Relaxed surfaces of RhAsSe (P213)

Miller indices refer to the conventional cell with roughly a = 5.9 Å. A slab's termination, or an adsorbate's site, needn't be the most stable one. Unless it was free, the lattice is the bulk crystal's, which may come from another functional.

A (100) slab (8 As, 8 Rh and 8 Se atoms), relaxed in r2SCAN+rVV10:
24
Lattice="5.9488 0 0 0 5.9488 0 0 0 24.6714" pbc="T T F"
As 2.174 0.799 7.224
Se 0.666 3.718 7.17
Rh 0.038 0.008 8.005
Rh 2.923 2.909 8
Se 3.635 5.257 8.496
As 5.228 2.276 8.562
As 0.699 5.223 10.145
Se 2.269 2.255 10.159
Rh 5.902 2.99 10.818
Rh 2.948 5.905 10.864
Se 5.245 0.685 11.538
As 3.672 3.667 11.552
As 2.277 0.693 13.119
Se 0.704 3.66 13.134
Rh 3.001 2.931 13.808
Rh 0.047 0.015 13.854
As 5.25 2.248 14.527
Se 3.68 5.229 14.512
As 0.721 5.25 16.109
Se 2.314 2.282 16.175
Rh 5.911 2.982 16.667
Rh 3.026 5.884 16.671
As 3.775 3.774 17.447
Se 5.283 0.744 17.501

A (201) slab (16 As, 16 Rh and 16 Se atoms), relaxed in r2SCAN+rVV10:
48
Lattice="5.9488 0 0 0 13.3019 0 0 0 24.4225" pbc="T T F"
As 3.09 1.717 7.21
As 2.18 11.498 7.323
Rh 3.061 3.944 7.778
Se 3.667 9.651 7.819
Rh 0.007 10.599 7.787
Se 2.219 6.301 7.871
Se 5.376 4.254 8.329
Se 0.731 1.01 8.451
Rh 3.046 13.28 8.831
Rh 5.917 6.648 8.96
As 5.302 12.352 9.201
As 0.748 8.95 9.325
As 3.635 6.939 9.782
As 2.345 3.607 9.961
Rh 0.092 2.681 10.215
Rh 2.964 9.261 10.251
Se 3.752 1.701 10.532
Se 2.343 11.656 10.626
Se 0.667 6.261 11.216
Se 5.259 9.623 11.156
Rh 2.998 5.312 11.52
Rh 0.033 12.016 11.531
As 5.241 4.362 11.835
As 0.763 1.024 11.909
As 3.737 12.278 12.514
As 2.267 8.94 12.587
Rh 3.007 1.286 12.891
Rh 0.023 7.99 12.902
Se 3.642 7.041 13.206
Se 2.285 3.679 13.266
Se 5.318 1.646 13.797
Se 0.778 11.601 13.891
Rh 5.938 4.041 14.172
Rh 3.066 10.621 14.208
As 5.32 9.695 14.462
As 0.661 6.363 14.64
As 3.723 4.351 15.097
As 2.327 0.95 15.222
Rh 2.943 6.654 15.462
Rh 0.072 0.022 15.591
Se 3.706 12.292 15.972
Se 2.402 9.048 16.094
Rh 2.982 2.703 16.635
Se 0.692 3.651 16.603
Se 5.194 7.001 16.552
Rh 0.086 9.358 16.645
As 5.155 1.803 17.1
As 0.116 11.585 17.213

A (210) slab (16 As, 16 Rh and 16 Se atoms), relaxed in r2SCAN+rVV10:
48
Lattice="5.9488 0 0 0 13.3019 0 0 0 25.6061" pbc="T T F"
Se 3.636 1.701 7.112
Rh 5.93 2.557 7.651
As 2.168 3.568 7.799
Se 2.195 6.903 7.844
As 0.812 0.395 7.906
Rh 2.91 0.067 8.931
Rh 0.059 6.688 8.986
As 3.66 6.362 9.692
Se 5.263 12.94 9.701
As 5.21 3.038 9.818
Se 3.722 9.715 9.763
Rh 2.981 4.005 10.091
Rh 0.007 10.623 10.255
Se 0.689 4.927 10.446
As 2.278 11.56 10.448
As 0.773 8.323 10.548
Se 2.26 1.645 10.565
Rh 5.927 1.358 11.487
Rh 2.982 7.95 11.471
As 3.684 1.007 12.423
Se 5.281 7.664 12.399
Se 3.673 4.391 12.494
As 5.237 11.021 12.502
Rh 0.025 5.311 12.837
Rh 3 11.982 12.769
As 2.263 6.272 13.104
Se 0.698 12.901 13.112
As 0.71 2.983 13.184
Se 2.307 9.629 13.207
Rh 2.953 2.633 14.119
Rh 0.007 9.343 14.135
Se 5.234 2.345 15.041
As 3.748 8.969 15.059
As 5.253 5.732 15.158
Se 3.663 12.366 15.16
Rh 2.982 6.669 15.351
Rh 0.006 13.288 15.516
As 2.235 0.953 15.788
Se 0.748 7.577 15.843
Se 2.289 4.353 15.905
As 0.685 10.931 15.914
Rh 3.033 10.605 16.62
Rh 5.884 3.923 16.675
As 3.787 3.595 17.7
As 5.142 0.423 17.807
Se 5.17 10.389 17.762
Rh 2.956 1.434 17.955
Se 0.662 2.29 18.494

A (111) slab (12 As, 12 Rh and 12 Se atoms), relaxed in r2SCAN+rVV10 with the first 17 atoms held:
36
Lattice="8.4129 0 0 4.2064 7.2858 0 0 0 25.1021" pbc="T T F"
Rh 2.144 1.191 10.539
Rh 6.31 1.261 10.539
Rh 4.166 4.834 10.539
Rh 8.413 4.857 10.605
Se 0 0 11.063
As 7.305 3.068 11.866
As 10.516 4.793 11.866
As 7.417 6.711 11.866
Se 5.194 0.57 12.676
Se 2.103 2.503 12.676
Se 5.322 4.213 12.676
As 0 0 13.492
Rh 4.206 2.429 14.039
Rh 8.373 2.405 13.973
Rh 10.556 6.048 13.973
Rh 6.31 6.118 13.973
Se 8.413 4.857 14.498
Rh 0 0 7.363
As 7.419 1.801 8.419
As 11.556 5.524 8.419
As 6.263 7.246 8.419
Se 9.378 3.02 9.173
Se 6.339 4.94 9.173
Se 9.522 6.611 9.173
As 4.206 2.429 10.178
As 3.057 0.68 15.263
As 6.296 2.308 15.263
As 3.267 4.298 15.263
Se 6.288 0.044 16.199
Se 1.1 1.819 16.199
Se 5.231 5.423 16.199
As 8.413 4.857 16.92
Rh 4.186 0.031 17.226
Rh 2.14 3.645 17.226
Rh 6.293 3.61 17.226
Se 4.206 2.429 17.942
